Relaxed surfaces of Ge2N2O (Cmc21)

Miller indices refer to the conventional cell with roughly a = 9.3 Å, b = 5.8 Å, c = 5.1 Å. A slab's termination, or an adsorbate's site, needn't be the most stable one. Unless it was free, the lattice is the bulk crystal's, which may come from another functional.

A (110) slab (12 Ge, 12 N and 6 O atoms), relaxed in r2SCAN+rVV10:
30
Lattice="5.1056 0 0 0 5.4593 0 0 0 26.9321" pbc="T T F"
N 0.822 3.772 6.936
O 3.541 0.187 7.388
Ge 4.291 4.087 7.359
N 3.295 2.865 8.201
Ge 1.494 3.047 8.433
Ge 4.072 1.295 8.692
N 0.759 1.419 8.94
O 1.164 4.084 9.854
Ge 1.521 0.31 10.193
N 3.316 0.656 10.22
N 0.763 0.643 11.829
Ge 4.079 0.967 11.859
O 3.643 2.62 12.257
N 3.315 5.317 13.095
Ge 1.524 0.026 13.374
Ge 4.077 3.72 13.558
N 0.762 3.887 13.837
O 1.09 1.125 14.676
Ge 1.526 2.778 15.073
N 3.316 3.102 15.103
N 0.763 3.089 16.712
Ge 4.073 3.436 16.739
O 3.717 5.12 17.078
N 3.312 2.326 17.992
Ge 1.519 2.451 18.24
Ge 4.047 0.698 18.499
N 0.742 0.88 18.731
O 0.988 3.558 19.544
Ge 1.738 5.117 19.573
N 3.374 5.432 19.996

A (010) slab (16 Ge, 16 N and 8 O atoms), relaxed in r2SCAN+rVV10 with the first 14 atoms held:
40
Lattice="5.1056 0 0 0 9.2894 0 0 0 25.3759" pbc="T T F"
Ge 4.09 1.618 11.049
Ge 4.09 7.671 11.049
N 0.776 1.906 11.201
N 0.776 7.383 11.201
N 3.329 1.906 12.688
N 3.329 7.383 12.688
Ge 1.537 1.618 12.839
Ge 1.537 7.671 12.839
O 1.102 0 13.369
O 3.655 4.645 13.389
Ge 4.09 3.027 13.918
Ge 4.09 6.263 13.918
N 0.776 2.738 14.07
N 0.776 6.551 14.07
Ge 1.785 1.913 6.937
N 3.439 7.56 6.973
O 1.159 0.203 7.265
Ge 1.812 7.908 7.428
O 3.735 4.669 7.65
Ge 4.041 2.979 8.123
Ge 4.093 6.342 8.122
N 0.759 2.718 8.311
N 0.788 6.702 8.355
N 3.356 6.522 9.844
N 3.337 2.775 9.853
Ge 1.523 3.03 9.94
Ge 1.558 6.255 9.972
O 3.632 0.003 10.537
O 1.098 4.648 10.501
N 3.345 2.823 15.59
Ge 1.617 3.293 15.555
N 3.325 6.704 15.55
Ge 1.514 6.48 15.771
O 1.122 4.794 16.261
Ge 4.327 7.944 16.44
O 3.573 0.179 16.542
N 0.849 7.663 16.941
N 0.926 2.088 17.024
Ge 3.782 1.875 17.207
N 1.644 1.555 17.773

A (001) slab (24 Ge, 24 N and 12 O atoms), relaxed in r2SCAN+rVV10 with the first 30 atoms held:
60
Lattice="5.4593 0 0 -0.5714 9.7635 0 0 0 29.2169" pbc="T T F"
N 1.231 1.634 12.056
N 0.431 4.512 12.056
N 3.675 6.516 12.056
N 2.875 9.394 12.056
O 3.193 3.67 12.381
O 0.177 8.551 12.381
Ge 1.847 0.089 12.817
Ge 1.538 3.27 12.817
Ge 4.291 4.971 12.817
Ge 3.982 8.152 12.817
N 2.013 0.369 14.608
N 1.213 3.247 14.608
N 4.457 5.251 14.608
N 3.657 8.129 14.608
O 4.711 1.212 14.934
O 1.695 6.094 14.934
Ge 0.906 1.612 15.37
Ge 0.597 4.793 15.37
Ge 3.35 6.494 15.37
Ge 3.041 9.675 15.37
N 1.231 1.634 17.161
N 0.431 4.512 17.161
N 3.675 6.516 17.161
N 2.875 9.394 17.161
O 3.193 3.67 17.487
O 0.177 8.551 17.487
Ge 1.847 0.089 17.923
Ge 1.538 3.27 17.923
Ge 4.291 4.971 17.923
Ge 3.982 8.152 17.923
N 1.108 1.737 6.834
N 0.51 4.785 7.055
O 3.123 3.781 7.171
O 0.213 8.577 7.284
Ge 1.44 3.359 7.58
Ge 1.423 0.359 7.783
Ge 4.386 4.775 7.75
Ge 4.382 7.495 7.807
N 2.003 0.336 9.522
N 1.251 3.273 9.496
N 3.678 8.054 9.454
N 4.318 5.151 9.573
O 4.764 1.146 9.798
O 1.552 6.19 9.925
Ge 0.546 4.773 10.242
Ge 3.067 9.62 10.211
Ge 0.943 1.661 10.265
Ge 3.245 6.456 10.287
N 2.07 0.441 19.711
N 1.115 3.28 19.708
N 4.365 5.259 19.719
N 3.663 8.118 19.738
Ge 3.105 6.427 20.132
Ge 3.699 0.028 20.248
O 1.555 6.195 20.729
O 4.858 1.078 20.845
Ge 1.263 1.806 20.919
Ge 0.35 4.558 20.909
N 2.357 8.894 22.55
N 1.973 8.606 23.532

A (100) slab (12 Ge, 12 N and 6 O atoms), relaxed in r2SCAN+rVV10:
30
Lattice="5.1056 0 0 0 5.7379 0 0 0 27.8341" pbc="T T F"
O 3.607 1.459 6.863
Ge 4.039 0.932 8.349
N 0.727 0.686 8.902
Ge 1.589 4.898 8.891
N 3.339 4.944 8.871
N 0.739 3.512 9.581
N 3.357 2.009 9.787
Ge 1.566 1.914 9.969
Ge 4.062 3.665 9.969
O 1.066 1.482 11.601
O 3.719 4.295 11.579
Ge 1.551 1.977 13.217
Ge 4.11 3.759 13.206
N 3.343 2.125 13.498
N 0.794 3.615 13.513
N 0.79 0.744 14.336
N 3.347 4.992 14.322
Ge 4.103 0.892 14.617
Ge 1.557 4.848 14.628
O 3.619 1.387 16.233
O 1.166 4.312 16.255
Ge 4.119 0.955 17.866
Ge 1.509 4.941 17.866
N 0.805 0.86 18.047
N 3.292 5.095 18.253
N 3.28 2.183 18.932
Ge 4.142 3.709 18.944
N 0.786 3.663 18.963
Ge 1.487 1.937 19.485
O 1.054 1.41 20.972
